Relaxed surfaces of ZrCuSi (Pnma)

Miller indices refer to the conventional cell with roughly a = 6.5 Å, b = 3.9 Å, c = 7.3 Å. A slab's termination, or an adsorbate's site, needn't be the most stable one. Unless it was free, the lattice is the bulk crystal's, which may come from another functional.

A (101) slab (12 Cu, 12 Si and 12 Zr atoms), relaxed in r2SCAN:
36
Lattice="3.9281 0 0 0 9.7358 0 0 0 27.7584" pbc="T T F"
Si 0.982 0.094 7.547
Zr 2.946 2.075 7.67
Zr 0.982 7.016 7.695
Cu 2.946 5.128 8.024
Si 0.982 3.906 8.373
Cu 2.946 9.1 8.552
Cu 0.982 1.705 9.547
Si 2.946 6.931 9.63
Cu 0.982 5.696 10.207
Zr 2.946 3.68 10.495
Zr 0.982 8.669 10.52
Si 2.946 0.945 10.609
Si 0.982 4.447 12.338
Zr 2.946 6.47 12.358
Zr 0.982 1.677 12.457
Cu 2.946 9.404 12.695
Si 0.982 8.243 13.282
Cu 2.946 3.701 13.427
Cu 0.982 6.035 14.331
Si 2.946 1.493 14.476
Cu 0.982 0.332 15.064
Zr 2.946 8.059 15.302
Zr 0.982 3.265 15.4
Si 2.946 5.289 15.42
Si 0.982 8.791 17.149
Zr 2.946 1.066 17.239
Zr 0.982 6.056 17.264
Cu 2.946 4.04 17.551
Si 0.982 2.805 18.128
Cu 2.946 8.031 18.211
Cu 0.982 0.636 19.207
Si 2.946 5.83 19.386
Cu 0.982 4.608 19.735
Zr 2.946 2.72 20.063
Zr 0.982 7.661 20.088
Si 2.946 9.641 20.211

A (210) slab (20 Cu, 20 Si and 20 Zr atoms), relaxed in r2SCAN:
60
Lattice="7.2409 0 0 0 10.2017 0 0 0 26.5843" pbc="T T F"
Si 4.439 0.343 7.532
Si 6.422 5.444 7.532
Zr 5.785 2.79 7.783
Zr 5.076 7.891 7.783
Cu 4.119 4.972 8.196
Cu 6.742 10.073 8.196
Cu 3.116 2.148 8.451
Cu 0.504 7.249 8.451
Si 0.774 1.732 8.918
Zr 1.379 4.466 8.873
Si 2.847 6.833 8.918
Zr 2.242 9.567 8.873
Si 4.353 3.411 10.021
Si 6.509 8.512 10.021
Zr 5.032 0.749 10.264
Zr 5.829 5.85 10.264
Cu 6.727 2.949 10.562
Cu 4.134 8.05 10.562
Cu 0.531 0.065 10.986
Cu 3.09 5.166 10.986
Zr 2.211 2.301 11.356
Zr 1.409 7.402 11.356
Si 0.734 4.693 11.559
Si 2.886 9.793 11.559
Si 6.532 1.364 12.523
Si 4.329 6.465 12.523
Zr 5.033 3.745 12.718
Zr 5.828 8.846 12.718
Cu 4.18 0.893 13.067
Cu 6.681 5.993 13.067
Cu 0.56 3.081 13.518
Cu 3.061 8.182 13.518
Zr 1.413 0.229 13.866
Zr 2.207 5.33 13.866
Si 2.911 2.61 14.061
Si 0.709 7.711 14.061
Si 6.507 4.382 15.026
Si 4.354 9.483 15.026
Zr 5.832 1.673 15.228
Zr 5.029 6.774 15.228
Cu 4.151 3.909 15.599
Cu 6.71 9.009 15.599
Cu 3.107 1.025 16.022
Cu 0.514 6.126 16.022
Zr 1.412 3.225 16.32
Zr 2.209 8.325 16.32
Si 0.732 0.563 16.563
Si 2.888 5.664 16.563
Si 4.394 2.242 17.667
Zr 5.862 4.609 17.711
Si 6.467 7.343 17.667
Zr 4.999 9.709 17.711
Cu 6.736 1.826 18.133
Cu 4.125 6.927 18.133
Cu 3.122 4.103 18.388
Cu 0.499 9.204 18.388
Zr 2.165 1.184 18.801
Zr 1.456 6.285 18.801
Si 0.819 3.631 19.052
Si 2.802 8.732 19.052

A (112) slab (20 Cu, 20 Si and 20 Zr atoms), relaxed in r2SCAN:
60
Lattice="7.6017 0 0 -3.5422 9.8828 0 0 0 26.1966" pbc="T T F"
Si 4.431 7.276 7.575
Si 4.986 0.076 7.725
Cu 6.426 1.926 7.711
Zr -1.088 8.982 7.909
Zr 0.781 4.067 7.951
Cu 3.63 5.114 8.035
Cu -0.983 6.269 8.31
Si 1.033 1.402 8.52
Zr 1.75 7.252 8.503
Zr 3.606 2.317 8.57
Si 5.75 4.104 8.693
Cu 3.685 9.32 8.685
Si 2.341 4.99 9.982
Cu 0.812 9.7 10.001
Si -0.462 7.734 10.242
Zr 6.361 1.777 10.33
Zr 4.504 6.796 10.301
Cu 1.562 2.809 10.44
Cu 4.53 4.013 10.773
Zr -0.307 5.016 10.915
Zr 1.537 0.048 10.985
Si 2.986 8.969 11.019
Si 3.742 1.822 11.294
Cu 1.7 6.997 11.298
Si 0.306 2.738 12.441
Cu -1.196 7.448 12.466
Zr 2.495 4.487 12.736
Si 5.113 5.485 12.671
Zr 0.806 9.404 12.787
Cu 7.145 0.556 12.916
Cu 2.486 1.733 13.28
Zr 5.284 2.767 13.41
Si 0.976 6.687 13.525
Zr 3.595 7.685 13.461
Cu -0.317 4.723 13.731
Si -1.818 9.434 13.756
Si 5.89 0.467 14.902
Cu 4.39 5.175 14.899
Zr 0.493 2.241 15.212
Si 3.104 3.202 15.178
Zr -1.205 7.156 15.281
Cu 1.56 8.159 15.423
Cu -3.074 9.363 15.756
Zr 3.27 0.512 15.866
Zr 1.586 5.375 15.896
Si -1.051 4.438 15.954
Cu 5.277 2.472 16.196
Si 3.748 7.181 16.215
Cu 2.404 2.852 17.511
Si 0.339 8.068 17.503
Zr 2.483 9.854 17.627
Si 0.997 0.887 17.677
Zr 4.339 4.92 17.694
Cu -0.529 5.903 17.886
Cu 2.46 7.058 18.162
Zr -2.293 8.104 18.246
Zr -0.425 3.19 18.287
Cu 3.206 0.363 18.486
Si 4.645 2.213 18.472
Si 1.658 4.895 18.621

A (013) slab (20 Cu, 20 Si and 20 Zr atoms), relaxed in r2SCAN:
60
Lattice="6.5082 0 0 0 13.8311 0 0 0 23.8926" pbc="T T F"
Si 1.79 0.102 7.602
Si 1.464 7.017 7.602
Zr 0.054 4.641 7.662
Zr 3.2 11.556 7.662
Cu 2.262 2.407 7.836
Cu 0.993 9.323 7.836
Cu 4.135 0.384 7.947
Si 4.687 2.716 7.892
Cu 5.627 7.299 7.947
Si 5.075 9.632 7.892
Zr 3.299 5.034 8.239
Zr 6.463 11.95 8.239
Zr 0.047 1.292 9.374
Zr 3.207 8.208 9.374
Si 1.419 3.759 9.806
Cu 1.101 6.135 9.836
Si 1.836 10.674 9.806
Cu 2.153 13.051 9.836
Cu 5.389 3.837 9.986
Si 5.084 6.199 9.951
Cu 4.373 10.753 9.986
Si 4.678 13.115 9.951
Zr 3.315 1.763 10.285
Zr 6.447 8.679 10.285
Zr 3.202 4.907 11.605
Zr 0.052 11.823 11.605
Si 1.398 0.457 11.778
Si 1.856 7.372 11.778
Cu 1.083 2.785 11.931
Cu 2.172 9.701 11.931
Cu 5.426 0.561 11.962
Cu 4.337 7.477 11.962
Si 5.11 2.89 12.115
Si 4.652 9.806 12.115
Zr 6.456 5.355 12.287
Zr 3.306 12.27 12.287
Zr 3.193 1.584 13.607
Zr 0.061 8.499 13.607
Si 1.83 4.063 13.942
Cu 2.135 6.425 13.906
Si 1.424 10.979 13.942
Cu 1.119 13.341 13.906
Cu 4.355 4.127 14.056
Si 4.673 6.503 14.086
Cu 5.407 11.043 14.056
Si 5.09 13.419 14.086
Zr 6.461 2.055 14.518
Zr 3.301 8.97 14.518
Zr 0.045 5.228 15.654
Zr 3.209 12.143 15.654
Cu 2.373 2.963 15.946
Cu 0.881 9.879 15.946
Si 1.821 0.63 16
Si 1.433 7.546 16
Cu 4.247 0.94 16.057
Cu 5.516 7.855 16.057
Zr 3.309 5.621 16.23
Zr 6.454 12.537 16.23
Si 4.718 3.245 16.29
Si 5.044 10.161 16.29

A (100) slab (16 Cu, 16 Si and 16 Zr atoms), relaxed in r2SCAN:
48
Lattice="3.9281 0 0 0 14.4817 0 0 0 28.1182" pbc="T T F"
Zr 2.946 5.882 7.637
Zr 0.982 8.575 7.703
Cu 0.982 4.235 8.752
Si 2.946 10.127 8.893
Cu 0.982 11.486 8.871
Si 2.946 3.019 8.994
Si 0.982 6.543 9.436
Cu 2.946 0.62 9.459
Si 0.982 13.866 9.482
Cu 2.946 7.829 9.702
Zr 0.982 2.129 10.707
Zr 2.946 12.374 10.67
Zr 2.946 5.083 10.796
Zr 0.982 9.446 10.853
Cu 0.982 6.666 11.972
Cu 0.982 13.935 11.985
Si 2.946 7.956 12.235
Si 2.946 0.716 12.255
Si 0.982 4.287 12.631
Si 0.982 11.6 12.602
Cu 2.946 3.04 12.892
Cu 2.946 10.328 12.944
Zr 2.946 5.796 14.023
Zr 2.946 13.069 14.005
Zr 0.982 1.445 14.095
Zr 0.982 8.653 14.113
Cu 0.982 4.2 15.226
Cu 0.982 11.395 15.174
Si 2.946 2.954 15.487
Si 2.946 10.123 15.517
Si 0.982 6.525 15.863
Si 0.982 13.767 15.883
Cu 2.946 0.574 16.146
Cu 2.946 7.787 16.134
Zr 0.982 2.158 17.323
Zr 2.946 12.277 17.266
Zr 2.946 5.112 17.411
Zr 0.982 9.349 17.449
Cu 0.982 13.894 18.417
Si 2.946 7.856 18.636
Si 2.946 0.697 18.682
Cu 0.982 6.621 18.66
Si 0.982 4.222 19.125
Cu 2.946 10.237 19.247
Si 0.982 11.596 19.225
Cu 2.946 3.005 19.366
Zr 2.946 13.148 20.416
Zr 0.982 1.359 20.481

A (102) slab (16 Cu, 16 Si and 16 Zr atoms), relaxed in r2SCAN:
48
Lattice="3.9281 0 0 0 14.8948 0 0 0 27.5426" pbc="T T F"
Cu 0.982 0.555 7.656
Zr 2.946 2.425 7.81
Cu 2.946 8.727 8.424
Zr 2.946 5.676 8.797
Si 2.946 14.736 8.754
Si 0.982 7.567 8.931
Si 2.946 10.946 9.095
Si 0.982 3.762 9.236
Zr 0.982 12.835 9.311
Cu 0.982 9.899 9.872
Zr 0.982 1.166 10.295
Cu 2.946 3.363 10.553
Cu 0.982 5.887 10.703
Zr 2.946 8.083 10.992
Cu 2.946 14.215 11.143
Zr 2.946 11.309 11.795
Si 2.946 5.498 11.949
Si 0.982 13.306 12.062
Si 2.946 1.608 12.264
Si 0.982 9.401 12.449
Zr 0.982 3.595 12.56
Cu 0.982 0.71 13.205
Zr 0.982 6.808 13.474
Cu 2.946 9.04 13.749
Cu 0.982 11.542 13.794
Zr 2.946 13.775 14.068
Cu 2.946 4.978 14.338
Zr 2.946 2.093 14.982
Si 2.946 11.181 15.093
Si 0.982 4.08 15.278
Si 2.946 7.277 15.48
Si 0.982 0.189 15.593
Zr 0.982 9.273 15.747
Cu 0.982 6.367 16.399
Zr 0.982 12.499 16.55
Cu 2.946 14.695 16.84
Cu 0.982 2.324 16.989
Zr 2.946 4.522 17.248
Cu 2.946 10.683 17.67
Zr 2.946 7.747 18.232
Si 2.946 1.926 18.306
Si 0.982 9.636 18.448
Si 2.946 13.015 18.612
Zr 0.982 0.012 18.746
Si 0.982 5.846 18.788
Cu 0.982 11.856 19.118
Zr 0.982 3.263 19.732
Cu 2.946 5.133 19.886

A (010) slab (12 Cu, 12 Si and 12 Zr atoms), relaxed in r2SCAN:
36
Lattice="6.5082 0 0 0 7.2409 0 0 0 24.8202" pbc="T T F"
Si 4.66 4.141 7.426
Si 1.406 6.72 7.426
Cu 2.223 4.316 7.483
Cu 5.477 6.545 7.483
Zr 3.227 1.568 7.626
Zr 6.482 2.053 7.626
Si 5.073 0.694 9.449
Si 1.819 2.927 9.449
Zr 0.043 5.023 9.41
Zr 3.297 5.838 9.41
Cu 1.127 0.539 9.536
Cu 4.381 3.082 9.536
Zr 3.205 1.407 11.437
Zr 6.459 2.213 11.437
Cu 2.136 4.182 11.403
Si 4.677 4.354 11.444
Si 1.423 6.507 11.444
Cu 5.39 6.679 11.403
Cu 1.118 0.562 13.417
Si 5.085 0.734 13.377
Si 1.831 2.887 13.377
Cu 4.372 3.058 13.417
Zr 0.049 5.028 13.383
Zr 3.303 5.834 13.383
Cu 2.127 4.159 15.284
Cu 5.381 6.702 15.284
Zr 3.211 1.403 15.41
Zr 6.465 2.218 15.41
Si 4.69 4.314 15.371
Si 1.435 6.547 15.371
Zr 0.027 5.188 17.194
Zr 3.281 5.673 17.194
Cu 1.031 0.696 17.337
Cu 4.285 2.925 17.337
Si 5.102 0.521 17.395
Si 1.848 3.1 17.395

A (201) slab (16 Cu, 16 Si and 16 Zr atoms), relaxed in r2SCAN:
48
Lattice="3.9281 0 0 0 15.8769 0 0 0 26.4157" pbc="T T F"
Cu 2.946 0.093 7.729
Si 0.982 14.762 7.812
Zr 0.982 1.896 8.011
Cu 0.982 12.335 8.215
Zr 0.982 9.209 8.283
Si 0.982 4.658 8.713
Si 2.946 11.061 8.766
Zr 2.946 6.577 9.273
Cu 2.946 3.645 9.385
Zr 2.946 13.808 9.558
Si 2.946 1.253 9.844
Cu 0.982 15.824 10.093
Cu 2.946 9.29 10.476
Si 0.982 8.002 10.687
Zr 0.982 11.264 10.839
Cu 0.982 5.595 11.048
Zr 0.982 2.673 11.177
Si 0.982 13.955 11.609
Si 2.946 4.563 11.857
Zr 2.946 0.003 12.301
Cu 2.946 12.917 12.374
Zr 2.946 7.229 12.574
Si 2.946 10.499 12.712
Cu 0.982 9.22 12.958
Cu 2.946 2.72 13.457
Si 0.982 1.441 13.704
Zr 0.982 4.711 13.841
Cu 0.982 14.901 14.042
Zr 0.982 11.937 14.115
Si 0.982 7.377 14.559
Si 2.946 13.863 14.806
Zr 2.946 9.267 15.238
Cu 2.946 6.345 15.368
Zr 2.946 0.676 15.577
Si 2.946 3.938 15.728
Cu 0.982 2.65 15.94
Cu 2.946 11.993 16.323
Si 0.982 10.687 16.571
Zr 0.982 14.009 16.858
Cu 0.982 8.295 17.031
Zr 0.982 5.363 17.142
Si 0.982 0.879 17.65
Si 2.946 7.282 17.703
Zr 2.946 2.731 18.133
Cu 2.946 15.482 18.201
Zr 2.946 10.044 18.405
Si 2.946 13.055 18.604
Cu 0.982 11.847 18.686

A (111) slab (32 Cu, 32 Si and 32 Zr atoms), relaxed in r2SCAN:
96
Lattice="7.6017 0 0 -3.5422 15.9674 0 0 0 27.2019" pbc="T T F"
Cu 2.202 1.272 7.792
Cu 7.354 0.061 7.891
Zr 0.905 14.971 7.867
Zr -1.386 7.106 7.971
Cu -1.055 12.851 8.159
Cu 4.303 5.075 8.252
Si -1.742 15.095 8.39
Si 2.86 3.337 8.721
Si 3.732 7.429 8.675
Si 5.104 11.177 8.839
Zr 3.652 13.448 8.924
Zr 1.526 5.743 9.013
Si 1.106 12.602 9.096
Si 6.534 4.802 9.178
Zr 2.575 10.198 9.24
Zr 0.327 2.493 9.34
Si 5.76 0.772 9.352
Si 0.326 8.527 9.386
Cu -0.266 10.815 9.889
Cu 5.076 3.008 9.973
Zr 3.173 0.871 10.341
Zr 5.273 8.889 10.435
Cu -3.07 15.842 10.436
Cu 1.654 14.645 10.534
Cu 2.506 7.856 10.628
Cu -0.479 6.657 10.671
Zr -1.197 13.549 10.727
Zr 4.317 5.642 10.866
Cu 2.361 3.661 11.044
Cu 4.363 11.638 11.043
Si 3.78 13.933 11.63
Si 1.696 5.945 11.742
Si 1.057 1.88 11.89
Zr -0.492 4.179 11.948
Si 3.092 9.853 11.895
Zr 1.574 12.146 11.865
Zr 6.029 0.978 12.159
Zr 0.463 8.914 12.216
Si -1.03 11.22 12.217
Si 4.503 3.282 12.317
Si 0.318 15.145 12.445
Si 5.862 7.173 12.568
Cu 3.248 1.463 13.115
Cu 5.289 9.463 13.147
Zr -2.308 15.477 13.36
Zr 3.242 7.506 13.456
Cu 2.489 14.471 13.52
Cu -0.435 13.211 13.551
Cu 5.113 5.23 13.681
Cu 0.435 6.49 13.651
Zr 4.36 12.196 13.746
Zr 2.308 4.224 13.842
Cu 0.294 2.27 14.087
Cu 2.313 10.238 14.055
Si 1.74 12.529 14.633
Si -0.318 4.556 14.757
Si 6.641 0.452 14.885
Zr 5.115 2.755 15.042
Si 1.03 8.481 14.985
Zr -0.463 10.787 14.986
Si 2.485 1.854 15.311
Zr -1.574 7.555 15.337
Si 4.51 9.849 15.307
Zr 0.492 15.522 15.254
Si -1.696 13.756 15.46
Si 3.822 5.768 15.571
Cu 1.181 0.073 16.158
Cu 3.238 8.063 16.159
Zr 3.285 14.059 16.336
Zr 1.197 6.152 16.475
Cu 0.479 13.045 16.531
Cu -2.506 11.845 16.574
Cu 5.948 5.057 16.668
Cu 3.07 3.859 16.766
Zr 2.329 10.813 16.767
Zr 0.369 2.863 16.861
Cu 6.068 0.725 17.229
Cu 0.266 8.887 17.313
Si -0.326 11.175 17.816
Zr 3.215 1.241 17.862
Si 5.384 2.962 17.85
Zr 5.027 9.503 17.962
Si 1.067 14.9 18.024
Si -1.106 7.099 18.106
Zr -1.526 13.959 18.189
Zr 3.95 6.254 18.278
Si 2.498 8.525 18.363
Si 0.682 0.397 18.481
Si 3.87 12.273 18.527
Si 1.742 4.607 18.812
Cu 1.055 6.85 19.043
Cu 3.299 14.626 18.95
Zr 1.386 12.595 19.231
Cu 3.79 3.673 19.31
Zr -0.905 4.73 19.335
Cu 1.34 2.461 19.41
